Relaxed structures: C2/c Y2MoO6(010) on P63/mmc WS2(0001)

1 cell of Y2MoO6(010) on 10 of WS2(0001), with [001] along [1-100]; the film is strained by +3.4% and +1.7% in the plane and −1.6% along its normal. The learned potential PET-MAD placed the film on the substrate, for up to three pairs of terminations. DFT then relaxed up to 6 Å on each side of the interface, with the rest of the substrate held and the rest of the film rigid, and the same atoms of each slab alone.

The interface (16 Mo, 96 O, 80 S, 40 W and 32 Y atoms), relaxed in r2SCAN+rVV10:
264
Lattice="0 5.4861 0 -15.837 0 0 0 0 60.48" pbc="T T F"
S -14.252 0.913 7.646
S -11.085 0.913 7.646
S -7.917 0.913 7.646
S -4.75 0.913 7.646
S -1.582 0.913 7.646
S -12.668 3.656 7.646
S -9.501 3.656 7.646
S -6.334 3.656 7.646
S -3.166 3.656 7.646
S 0.001 3.656 7.646
W -12.67 1.827 9.208
W -9.503 1.827 9.208
W -6.335 1.827 9.208
W -3.168 1.827 9.208
W -0.001 1.827 9.208
W -14.254 4.57 9.208
W -11.086 4.57 9.208
W -7.919 4.57 9.208
W -4.752 4.57 9.208
W -1.584 4.57 9.208
S -14.253 0.914 10.77
S -11.086 0.914 10.77
S -7.918 0.914 10.77
S -4.751 0.914 10.77
S -1.584 0.914 10.77
S -12.669 3.657 10.77
S -9.502 3.657 10.77
S -6.335 3.657 10.77
S -3.167 3.657 10.77
S 0 3.657 10.77
S -12.67 1.829 13.823
S -9.502 1.829 13.823
S -6.335 1.829 13.823
S -3.167 1.829 13.823
S 0 1.829 13.823
S -14.253 4.572 13.823
S -11.086 4.572 13.823
S -7.918 4.572 13.823
S -4.751 4.572 13.823
S -1.584 4.572 13.823
W -14.253 0.914 15.385
W -11.086 0.914 15.385
W -7.918 0.914 15.385
W -4.751 0.914 15.385
W -1.584 0.914 15.385
W -12.67 3.657 15.385
W -9.502 3.657 15.385
W -6.335 3.657 15.385
W -3.167 3.657 15.385
W 0 3.657 15.385
S -12.67 1.829 16.946
S -9.502 1.829 16.946
S -6.335 1.829 16.946
S -3.167 1.829 16.946
S 0 1.829 16.946
S -14.253 4.572 16.946
S -11.086 4.572 16.946
S -7.918 4.572 16.946
S -4.751 4.572 16.946
S -1.584 4.572 16.946
S -14.253 0.914 20.032
S -11.086 0.914 20.032
S -7.918 0.914 20.032
S -4.751 0.914 20.032
S -1.584 0.914 20.032
S -12.67 3.657 20.032
S -9.502 3.657 20.032
S -6.335 3.657 20.032
S -3.167 3.657 20.032
S 0 3.657 20.032
W -12.67 1.829 21.594
W -9.502 1.829 21.594
W -6.335 1.829 21.594
W -3.167 1.829 21.594
W 0 1.829 21.594
W -14.253 4.572 21.594
W -11.086 4.572 21.594
W -7.918 4.572 21.594
W -4.751 4.572 21.594
W -1.584 4.572 21.594
S -14.253 0.914 23.156
S -11.086 0.914 23.156
S -7.918 0.914 23.156
S -4.751 0.914 23.156
S -1.584 0.914 23.156
S -12.67 3.657 23.156
S -9.502 3.657 23.156
S -6.335 3.657 23.156
S -3.167 3.657 23.156
S 0 3.657 23.156
S -14.267 2.736 26.235
S -11.09 2.738 26.215
S -7.908 2.746 26.229
S -4.746 2.738 26.247
S -1.587 2.744 26.25
S -12.678 5.472 26.229
S -9.496 5.481 26.226
S -3.172 5.481 26.248
S -6.325 5.478 26.25
S -0.006 5.485 26.254
W -12.67 1.818 27.782
W -9.504 1.831 27.777
W -6.334 1.824 27.8
W -3.167 1.821 27.811
W -0.004 1.829 27.813
W -14.254 4.56 27.802
W -11.085 4.564 27.781
W -7.92 4.571 27.798
W -4.747 4.562 27.818
W -1.591 4.574 27.81
S -9.513 0.014 29.349
S -14.24 2.727 29.347
S -11.089 2.734 29.334
S -7.926 2.743 29.34
S -4.756 2.723 29.372
S -1.588 2.756 29.373
S -15.833 5.481 29.382
S -12.66 5.472 29.353
S -6.336 5.482 29.38
S -3.173 5.483 29.378
O -9.597 3.667 31.839
O -1.841 1.31 31.917
O -12.607 1.797 31.856
O -4.523 4.132 31.937
O -7.493 1.782 32.141
O -14.725 3.669 32.15
Y -3.183 2.719 32.812
Y -0.557 0.054 32.86
Y -5.816 5.39 32.859
Mo -13.608 2.622 33.013
Mo -8.608 2.832 33.001
Y -11.112 5.473 33.117
O -14.786 1.399 33.743
O -7.429 4.048 33.742
O -9.582 1.522 33.859
O -12.64 3.937 33.871
O -4.378 1.224 33.973
O -1.999 4.225 33.976
O -12.266 1.251 34.421
O -9.954 4.206 34.414
O -1.53 1.582 34.604
O -4.854 3.872 34.611
O -6.803 1.239 34.759
O -15.415 4.21 34.764
Mo -5.687 2.492 35.447
Mo -0.7 2.961 35.447
Y -3.192 5.468 35.416
Y -13.739 0.2 35.686
Y -11.11 2.73 35.732
Y -8.482 5.254 35.682
O -15.306 2.113 36.422
O -6.918 3.337 36.422
O -4.462 1.853 36.581
O -1.925 3.601 36.582
O -9.658 1.285 36.717
O -12.563 4.17 36.721
O -1.892 0.8 37.226
O -12.555 1.429 37.155
O -9.666 4.026 37.152
O -4.493 4.659 37.23
O -6.921 0.597 37.463
O -15.304 4.851 37.464
Y -11.109 5.472 38.106
Y -8.469 2.53 38.184
Y -13.752 2.922 38.186
Mo -0.732 0.182 38.439
Y -3.195 2.728 38.407
Mo -5.657 5.27 38.443
O -15.424 1.412 39.165
O -6.8 4.036 39.165
O -4.875 1.153 39.331
O -1.517 4.303 39.33
O -9.98 1.45 39.494
O -12.247 4.011 39.495
O -2.058 1.448 39.774
O -4.33 4.007 39.776
O -12.798 1.16 39.937
O -9.431 4.303 39.936
O -7.505 1.411 40.102
O -14.722 4.039 40.104
Mo -8.649 0.182 40.829
Mo -13.575 5.272 40.823
Y -11.114 2.728 40.861
Y -0.551 2.53 41.082
Y -5.836 2.925 41.084
Y -3.193 5.472 41.16
O -14.84 0.597 41.805
O -7.384 4.848 41.802
O -9.808 0.798 42.043
O -12.416 4.661 42.038
O -4.636 1.425 42.134
O -1.75 4.029 42.134
O -1.751 1.285 42.538
O -4.635 4.169 42.538
O -12.412 1.916 42.634
O -9.811 3.543 42.63
O -7.386 2.108 42.868
O -14.84 3.34 42.867
Y -3.19 2.729 43.509
Y -5.833 0.179 43.59
Y -0.55 5.273 43.588
Mo -13.575 2.527 43.846
Mo -8.651 2.925 43.843
Y -11.114 5.471 43.811
O -14.719 1.293 44.569
O -7.505 4.155 44.569
O -9.435 1.56 44.734
O -12.793 3.896 44.735
O -4.329 1.268 44.899
O -2.061 4.193 44.898
O -12.248 1.264 45.18
O -9.977 4.191 45.178
O -1.513 1.56 45.339
O -4.879 3.903 45.341
O -6.803 1.296 45.507
O -15.423 4.154 45.506
Mo -5.657 2.529 46.227
Mo -0.731 2.925 46.233
Y -3.195 5.471 46.265
Y -13.754 0.182 46.488
Y -8.469 5.273 46.486
Y -11.111 2.729 46.564
O -15.303 2.105 47.206
O -6.922 3.34 47.208
O -4.497 1.918 47.442
O -1.89 3.541 47.446
O -9.669 1.286 47.538
O -12.555 4.168 47.538
O -12.567 1.42 47.966
O -9.656 4.034 47.964
O -1.913 0.847 48.103
O -4.474 4.611 48.106
O -6.931 0.592 48.26
O -15.294 4.858 48.263
Y -8.493 2.511 49.002
Y -13.727 2.943 49.005
Y -11.11 5.472 48.962
Mo -0.683 0.219 49.24
Y -3.196 2.728 49.248
Mo -5.704 5.24 49.242
O -15.425 1.477 49.933
O -6.796 3.978 49.935
O -4.867 1.134 50.085
O -1.516 4.325 50.088
O -9.97 1.486 50.256
O -12.244 3.966 50.257
O -2.032 1.51 50.721
O -4.353 3.949 50.723
O -12.645 1.157 50.882
O -9.568 4.295 50.877
O -7.439 1.285 50.973
O -14.774 4.164 50.975
Y -11.106 2.725 51.575
Mo -8.613 0.104 51.767
Y -5.783 2.613 51.796
Y -0.607 2.849 51.794
Mo -13.602 5.347 51.768
Y -3.194 5.471 51.897
O -14.698 0.898 52.654
O -7.519 4.553 52.655
O -4.571 1.341 52.81
O -1.823 4.115 52.814
O -9.622 0.994 52.885
O -12.592 4.463 52.889

The strained slab of C2/c Y2MoO6(010) alone (16 Mo, 96 O and 32 Y atoms), relaxed in r2SCAN+rVV10:
144
Lattice="0 5.4861 0 -15.837 0 0 0 0 34.56" pbc="T T F"
O -1.824 1.391 6.849
O -12.53 1.621 6.792
O -9.729 3.856 6.799
O -4.597 4.089 6.849
O -7.637 1.915 7.009
O -14.618 3.561 7.005
Y -3.209 2.741 7.744
Y -0.611 0.124 7.844
Y -5.81 5.357 7.843
Mo -13.539 2.531 7.909
Mo -8.717 2.945 7.911
Y -11.129 5.481 8.054
O -14.779 1.392 8.685
O -7.476 4.084 8.684
O -9.653 1.616 8.774
O -12.603 3.858 8.774
O -4.377 1.226 8.926
O -2.043 4.258 8.927
O -12.291 1.229 9.404
O -9.966 4.247 9.402
O -1.539 1.599 9.56
O -4.881 3.884 9.561
O -6.814 1.248 9.699
O -15.444 4.23 9.7
Mo -5.71 2.497 10.397
Mo -0.712 2.983 10.4
Y -3.211 5.484 10.387
Y -13.768 0.219 10.657
Y -11.13 2.74 10.672
Y -8.491 5.259 10.655
O -15.321 2.135 11.375
O -6.939 3.343 11.372
O -4.485 1.867 11.537
O -1.938 3.615 11.538
O -9.669 1.299 11.666
O -12.59 4.179 11.667
O -12.573 1.442 12.126
O -9.685 4.037 12.126
O -1.911 0.813 12.185
O -4.512 4.672 12.188
O -6.94 0.61 12.422
O -15.323 4.864 12.422
Y -8.487 2.543 13.143
Y -13.77 2.935 13.145
Y -11.127 5.485 13.064
Mo -0.751 0.195 13.397
Y -3.214 2.741 13.366
Mo -5.675 5.283 13.401
O -15.442 1.425 14.124
O -6.819 4.049 14.124
O -4.893 1.166 14.29
O -1.535 4.315 14.289
O -9.998 1.462 14.452
O -12.266 4.024 14.454
O -2.077 1.461 14.733
O -4.348 4.02 14.734
O -12.816 1.173 14.896
O -9.45 4.316 14.894
O -7.523 1.424 15.06
O -14.74 4.051 15.062
Mo -8.668 0.195 15.787
Y -11.132 2.741 15.82
Mo -13.594 5.285 15.782
Y -0.569 2.543 16.041
Y -5.854 2.938 16.043
Y -3.211 5.485 16.119
O -14.858 0.61 16.763
O -7.403 4.861 16.761
O -9.826 0.811 17.001
O -12.434 4.674 16.997
O -4.655 1.438 17.093
O -1.768 4.041 17.093
O -1.769 1.298 17.496
O -4.653 4.182 17.497
O -12.43 1.929 17.592
O -9.829 3.556 17.589
O -7.404 2.121 17.826
O -14.858 3.353 17.826
Y -5.852 0.192 18.549
Y -3.209 2.742 18.468
Y -0.569 5.286 18.546
Mo -13.594 2.54 18.805
Mo -8.669 2.938 18.801
Y -11.132 5.484 18.77
O -14.737 1.306 19.527
O -7.523 4.168 19.527
O -9.453 1.572 19.693
O -12.811 3.909 19.693
O -4.347 1.281 19.857
O -2.079 4.205 19.856
O -12.267 1.277 20.138
O -9.995 4.204 20.136
O -1.531 1.573 20.298
O -4.897 3.916 20.3
O -6.822 1.308 20.466
O -15.441 4.167 20.464
Mo -5.675 2.542 21.186
Mo -0.749 2.938 21.191
Y -3.213 5.484 21.224
Y -13.773 0.195 21.446
Y -8.487 5.286 21.444
Y -11.129 2.742 21.523
O -15.321 2.118 22.165
O -6.94 3.353 22.167
O -4.515 1.931 22.401
O -1.908 3.554 22.405
O -9.687 1.298 22.497
O -12.573 4.181 22.496
O -12.585 1.433 22.925
O -9.675 4.047 22.923
O -1.931 0.86 23.062
O -4.493 4.624 23.064
O -6.949 0.605 23.219
O -15.312 4.871 23.222
Y -11.128 5.484 23.921
Y -8.512 2.524 23.96
Y -13.745 2.956 23.963
Mo -0.701 0.232 24.199
Y -3.214 2.741 24.207
Mo -5.723 5.253 24.2
O -15.443 1.49 24.892
O -6.814 3.991 24.894
O -4.886 1.147 25.043
O -1.534 4.338 25.047
O -9.988 1.499 25.214
O -12.263 3.979 25.215
O -2.05 1.523 25.68
O -4.371 3.962 25.682
O -12.663 1.17 25.841
O -9.586 4.308 25.836
O -7.457 1.298 25.931
O -14.793 4.177 25.934
Y -11.124 2.738 26.533
Mo -8.632 0.117 26.725
Mo -13.62 5.36 26.727
Y -5.801 2.626 26.755
Y -0.626 2.862 26.753
Y -3.213 5.484 26.855
O -14.716 0.911 27.613
O -7.537 4.566 27.613
O -9.641 1.007 27.843
O -4.589 1.353 27.769
O -1.841 4.128 27.773
O -12.61 4.476 27.847

The interface (16 Mo, 96 O, 80 S, 40 W and 32 Y atoms), relaxed in r2SCAN+rVV10:
264
Lattice="0 5.4861 0 -15.837 0 0 0 0 60.48" pbc="T T F"
S -14.252 0.913 7.588
S -11.085 0.913 7.588
S -7.917 0.913 7.588
S -4.75 0.913 7.588
S -1.582 0.913 7.588
S -12.668 3.656 7.588
S -9.501 3.656 7.588
S -6.334 3.656 7.588
S -3.166 3.656 7.588
S 0.001 3.656 7.588
W -12.67 1.827 9.15
W -9.503 1.827 9.15
W -6.335 1.827 9.15
W -3.168 1.827 9.15
W -0.001 1.827 9.15
W -14.254 4.57 9.15
W -11.086 4.57 9.15
W -7.919 4.57 9.15
W -4.752 4.57 9.15
W -1.584 4.57 9.15
S -14.253 0.914 10.712
S -11.086 0.914 10.712
S -7.918 0.914 10.712
S -4.751 0.914 10.712
S -1.584 0.914 10.712
S -12.669 3.657 10.712
S -9.502 3.657 10.712
S -6.335 3.657 10.712
S -3.167 3.657 10.712
S 0 3.657 10.712
S -12.67 1.829 13.765
S -9.502 1.829 13.765
S -6.335 1.829 13.765
S -3.167 1.829 13.765
S 0 1.829 13.765
S -14.253 4.572 13.765
S -11.086 4.572 13.765
S -7.918 4.572 13.765
S -4.751 4.572 13.765
S -1.584 4.572 13.765
W -14.253 0.914 15.326
W -11.086 0.914 15.326
W -7.918 0.914 15.326
W -4.751 0.914 15.326
W -1.584 0.914 15.326
W -12.67 3.657 15.326
W -9.502 3.657 15.326
W -6.335 3.657 15.326
W -3.167 3.657 15.326
W 0 3.657 15.326
S -12.67 1.829 16.888
S -9.502 1.829 16.888
S -6.335 1.829 16.888
S -3.167 1.829 16.888
S 0 1.829 16.888
S -14.253 4.572 16.888
S -11.086 4.572 16.888
S -7.918 4.572 16.888
S -4.751 4.572 16.888
S -1.584 4.572 16.888
S -14.253 0.914 19.974
S -11.086 0.914 19.974
S -7.918 0.914 19.974
S -4.751 0.914 19.974
S -1.584 0.914 19.974
S -12.67 3.657 19.974
S -9.502 3.657 19.974
S -6.335 3.657 19.974
S -3.167 3.657 19.974
S 0 3.657 19.974
W -12.67 1.829 21.536
W -9.502 1.829 21.536
W -6.335 1.829 21.536
W -3.167 1.829 21.536
W 0 1.829 21.536
W -14.253 4.572 21.536
W -11.086 4.572 21.536
W -7.918 4.572 21.536
W -4.751 4.572 21.536
W -1.584 4.572 21.536
S -14.253 0.914 23.098
S -11.086 0.914 23.098
S -7.918 0.914 23.098
S -4.751 0.914 23.098
S -1.584 0.914 23.098
S -12.67 3.657 23.098
S -9.502 3.657 23.098
S -6.335 3.657 23.098
S -3.167 3.657 23.098
S 0 3.657 23.098
S -15.819 5.484 26.141
S -12.634 0.009 26.185
S -14.217 2.732 26.162
S -11.068 2.739 26.215
S -7.918 2.734 26.199
S -4.744 2.729 26.171
S -1.568 2.725 26.151
S -9.493 5.484 26.198
S -6.331 5.484 26.177
S -3.159 5.472 26.15
W -15.817 1.822 27.712
W -6.32 1.823 27.744
W -3.147 1.81 27.719
W -14.242 4.573 27.704
W -4.735 4.561 27.724
W -1.562 4.559 27.701
W -12.659 1.826 27.766
W -9.489 1.816 27.772
W -11.073 4.572 27.767
W -7.905 4.569 27.75
S -6.305 0.003 29.292
S -11.074 2.745 29.345
S -7.9 2.741 29.324
S -4.715 2.731 29.294
S -1.561 2.732 29.279
S -14.261 2.768 29.276
S -15.826 5.48 29.272
S -12.69 5.469 29.308
S -9.483 5.464 29.319
S -3.134 5.456 29.258
O -11.067 0.503 31.767
O -6.171 4.009 31.823
O -3.462 0.941 31.899
O -14.268 1.611 31.898
O -8.125 0.599 32.002
O -1.349 4.54 32.097
Y -9.925 1.945 32.589
Y -12.898 0.322 32.802
Y -15.601 2.8 32.873
Mo -7.182 4.918 32.94
Mo -2.461 0.058 33.034
Y -4.879 2.491 33.082
O -8.52 3.827 33.541
O -1.211 1.248 33.734
O -6.243 0.799 33.798
O -3.394 4.149 33.806
O -14.098 4.121 33.897
O -11.645 1.681 34.111
O -6.083 3.761 34.435
O -3.67 1.297 34.455
O -11.319 4.492 34.512
O -14.515 1.248 34.591
O -9.177 1.294 34.635
O -0.679 4.027 34.749
Mo -10.461 0.242 35.438
Y -12.928 2.853 35.394
Mo -15.391 5.327 35.372
Y -2.332 2.506 35.698
Y -7.69 2.921 35.688
Y -5.012 5.428 35.713
O -0.791 0.636 36.385
O -9.222 4.811 36.365
O -14.208 4.66 36.53
O -11.639 0.871 36.63
O -6.474 1.412 36.68
O -3.543 4.014 36.702
O -6.469 4.168 37.13
O -3.577 1.281 37.151
O -14.229 1.926 37.206
O -11.629 3.553 37.202
O -9.204 2.118 37.44
O -0.821 3.35 37.439
Y -5.008 2.74 38.082
Y -7.651 0.189 38.162
Y -2.368 5.283 38.16
Mo -15.393 2.537 38.419
Mo -10.469 2.935 38.415
Y -12.932 5.482 38.383
O -0.7 1.303 39.141
O -9.323 4.165 39.141
O -11.253 1.57 39.306
O -14.611 3.906 39.307
O -6.147 1.278 39.471
O -3.879 4.203 39.47
O -14.066 1.274 39.752
O -11.795 4.201 39.75
O -3.331 1.57 39.912
O -6.697 3.913 39.913
O -8.621 1.306 40.08
O -1.404 4.164 40.078
Mo -7.475 2.539 40.799
Mo -2.549 2.935 40.805
Y -5.013 5.481 40.837
Y -15.572 0.192 41.06
Y -12.929 2.739 41.136
Y -10.287 5.283 41.058
O -1.283 2.115 41.779
O -8.739 3.35 41.781
O -6.315 1.928 42.014
O -3.707 3.552 42.019
O -11.486 1.296 42.11
O -14.373 4.179 42.11
O -14.371 1.436 42.514
O -11.487 4.038 42.514
O -3.71 0.81 42.606
O -6.311 4.669 42.61
O -8.739 0.607 42.843
O -1.285 4.861 42.844
Y -12.927 5.482 43.485
Y -10.287 2.54 43.564
Y -15.57 2.932 43.566
Mo -2.55 0.192 43.819
Y -5.013 2.739 43.787
Mo -7.474 5.28 43.822
O -1.404 1.422 44.545
O -8.618 4.046 44.545
O -6.692 1.163 44.711
O -3.334 4.313 44.71
O -11.797 1.46 44.874
O -14.065 4.021 44.875
O -3.876 1.458 45.154
O -6.147 4.017 45.156
O -14.615 1.17 45.317
O -11.249 4.313 45.316
O -9.322 1.421 45.482
O -0.703 4.049 45.483
Mo -10.467 0.192 46.209
Y -12.931 2.738 46.241
Mo -15.393 5.282 46.203
Y -2.368 2.54 46.462
Y -7.653 2.935 46.464
Y -5.01 5.482 46.54
O -0.821 0.607 47.184
O -9.202 4.859 47.182
O -11.626 0.808 47.423
O -14.233 4.671 47.418
O -6.454 1.435 47.514
O -3.568 4.039 47.514
O -3.543 1.282 47.936
O -11.621 3.595 47.974
O -6.469 4.16 47.959
O -14.213 1.946 48.105
O -9.203 2.056 48.244
O -0.793 3.401 48.258
Y -7.686 0.187 48.939
Y -5 2.69 48.932
Y -2.326 5.252 48.936
Y -12.937 0.138 49.229
Mo -10.451 2.969 49.167
Mo -15.387 2.614 49.277
O -0.681 1.303 49.867
O -9.162 4.018 49.971
O -11.288 1.732 50.104
O -14.522 4.049 50.059
O -6.076 1.005 50.228
O -3.649 4.032 50.216
O -11.647 4.41 50.494
O -14.103 1.452 50.728
O -3.362 1.395 50.877
O -6.231 3.514 50.896
O -1.188 3.954 50.939
O -8.509 1.06 51.127
Y -4.858 5.223 51.553
Y -15.598 0.098 51.727
Mo -2.423 2.776 51.668
Mo -7.177 2.155 51.752
Y -12.934 3.173 51.881
Y -9.924 4.668 51.986
O -1.291 1.766 52.583
O -8.162 3.31 52.668
O -3.413 3.655 52.815
O -14.239 4.521 52.797
O -6.184 1.241 52.882
O -11.152 3.412 52.97

The strained slab of C2/c Y2MoO6(010) alone (16 Mo, 96 O and 32 Y atoms), relaxed in r2SCAN+rVV10:
144
Lattice="0 5.4861 0 -15.837 0 0 0 0 34.56" pbc="T T F"
O -11.13 0.615 6.67
O -6.168 3.982 6.739
O -3.436 0.902 6.806
O -14.225 1.77 6.831
O -8.154 0.555 6.943
O -1.305 4.518 7.041
Y -9.918 1.914 7.602
Y -12.925 0.413 7.73
Y -15.599 2.832 7.865
Mo -7.174 4.891 7.861
Mo -2.438 0.037 7.954
Y -4.867 2.475 8.048
O -8.502 3.795 8.487
O -6.233 0.769 8.718
O -1.208 1.235 8.668
O -3.374 4.132 8.735
O -14.108 4.191 8.884
O -11.641 1.674 9.109
O -3.66 1.28 9.398
O -6.073 3.742 9.382
O -14.526 1.294 9.549
O -11.297 4.486 9.482
O -9.165 1.274 9.629
O -0.681 4.04 9.736
Mo -15.38 5.345 10.33
Mo -10.457 0.228 10.428
Y -12.934 2.877 10.362
Y -2.328 2.498 10.66
Y -7.686 2.925 10.655
Y -5.007 5.423 10.669
O -0.791 0.653 11.341
O -9.213 4.795 11.35
O -14.211 4.678 11.504
O -11.631 0.859 11.62
O -6.471 1.408 11.638
O -3.54 4.01 11.662
O -3.58 1.277 12.112
O -6.461 4.168 12.093
O -14.227 1.925 12.174
O -11.626 3.553 12.17
O -9.201 2.117 12.408
O -0.818 3.349 12.407
Y -5.006 2.739 13.049
Y -7.649 0.188 13.13
Y -2.366 5.283 13.128
Mo -15.39 2.537 13.386
Mo -10.466 2.935 13.383
Y -12.929 5.481 13.351
O -0.697 1.303 14.109
O -9.32 4.165 14.109
O -11.25 1.569 14.274
O -14.608 3.906 14.275
O -6.144 1.278 14.439
O -3.876 4.202 14.438
O -14.063 1.274 14.72
O -11.792 4.2 14.718
O -3.328 1.569 14.88
O -6.694 3.913 14.881
O -8.619 1.305 15.047
O -1.401 4.164 15.046
Mo -7.472 2.539 15.767
Mo -2.546 2.935 15.773
Y -5.01 5.481 15.805
Y -15.569 0.192 16.028
Y -10.284 5.283 16.026
Y -12.926 2.739 16.104
O -1.281 2.115 16.746
O -8.737 3.35 16.748
O -6.312 1.927 16.982
O -3.705 3.551 16.987
O -11.484 1.295 17.078
O -14.37 4.178 17.078
O -14.369 1.435 17.482
O -11.485 4.038 17.482
O -3.707 0.81 17.574
O -6.308 4.669 17.578
O -8.737 0.606 17.811
O -1.283 4.861 17.812
Y -10.284 2.54 18.532
Y -15.567 2.931 18.534
Y -12.924 5.482 18.453
Mo -2.548 0.192 18.787
Y -5.011 2.738 18.755
Mo -7.472 5.28 18.79
O -1.402 1.422 19.513
O -8.615 4.046 19.513
O -6.69 1.163 19.679
O -3.332 4.312 19.678
O -11.795 1.459 19.842
O -14.063 4.021 19.843
O -3.874 1.458 20.122
O -6.145 4.017 20.123
O -14.613 1.17 20.285
O -11.247 4.313 20.283
O -9.32 1.421 20.45
O -0.7 4.048 20.451
Mo -10.465 0.192 21.176
Y -12.929 2.738 21.209
Mo -15.391 5.282 21.171
Y -2.366 2.54 21.43
Y -7.651 2.935 21.432
Y -5.008 5.482 21.508
O -0.818 0.607 22.152
O -9.2 4.858 22.15
O -11.623 0.808 22.39
O -14.231 4.67 22.386
O -6.452 1.435 22.482
O -3.565 4.038 22.482
O -3.54 1.281 22.904
O -11.618 3.594 22.942
O -6.467 4.159 22.927
O -14.21 1.946 23.073
O -9.2 2.055 23.212
O -0.791 3.4 23.225
Y -7.683 0.186 23.907
Y -4.997 2.689 23.9
Y -2.324 5.252 23.904
Mo -10.448 2.968 24.135
Y -12.935 0.138 24.197
Mo -15.384 2.614 24.245
O -0.679 1.302 24.835
O -9.159 4.018 24.939
O -14.519 4.048 25.026
O -11.286 1.732 25.072
O -6.074 1.005 25.195
O -3.647 4.031 25.184
O -11.644 4.41 25.462
O -14.101 1.452 25.696
O -3.359 1.395 25.845
O -6.229 3.513 25.864
O -1.185 3.954 25.907
O -8.506 1.059 26.095
Y -4.855 5.223 26.521
Mo -2.42 2.776 26.636
Y -15.595 0.097 26.694
Mo -7.175 2.155 26.72
Y -12.932 3.173 26.849
Y -9.921 4.668 26.954
O -1.289 1.765 27.551
O -8.159 3.31 27.636
O -6.181 1.241 27.85
O -3.411 3.655 27.783
O -14.236 4.521 27.765
O -11.149 3.412 27.938
